Relaxed structures: Ge2CO2

One point defect at a time was put into Ge2CO2: Ge-on-C antisite; Ge vacancy. The perfect cell has 25 atoms. Its lattice was held, and the atoms relaxed.

A neutral Ge-on-C antisite in Ge2CO2 (I-4m2), 25-atom cell, relaxed in PBE+D3(BJ) (VASP):
{"group": "I-4", "cell": {"a": 7.001, "c": 12.408}, "sites": [["C", "8g", 0.0886, 0.8024, 0.2532], ["Ge", "2d", 0, 0.5, 0.75], ["Ge", "4e", 0, 0, 0.1566], ["Ge", "8g", 0.1099, 0.27, 0.6373], ["Ge", "8g", 0.11, 0.3057, 0.3398], ["O", "4f", 0, 0.5, 0.085], ["O", "8g", 0.1114, 0.8153, 0.9256], ["O", "8g", 0.1126, 0.8159, 0.5711]]}

A neutral Ge vacancy in Ge2CO2 (I-4m2), 25-atom cell, spin-polarized, relaxed in PBE+D3(BJ) (VASP):
24
Lattice="-3.1308 -6.2617 0 6.2617 -3.1308 0 -1.5654 4.6962 6.2038" pbc="T T T"
C 4.727 -5.016 0.127
C -1.596 -4.376 0.127
Ge 3.075 -7.765 1.211
Ge 3.115 -4.751 1.167
Ge 0.016 -4.642 1.167
Ge 0.056 -1.627 1.211
Ge 3.131 -1.565 1.154
O 0.007 -6.236 2.042
O 3.124 -3.157 2.042
O 0 0 2.006
O 2.985 -6.237 2.199
O 0.146 -3.155 2.199
O 1.226 -1.594 3.842
O -1.226 1.594 3.842
O -1.689 -1.462 4.141
O 1.689 1.462 4.141
O 1.565 -4.696 4.172
Ge -0.096 -1.622 5.007
Ge 0.096 1.622 5.007
Ge -3.181 -1.312 5.111
Ge 3.181 1.312 5.111
C -0.009 -3.225 6.199
C 0 0 6.167
C 0.009 3.225 6.199
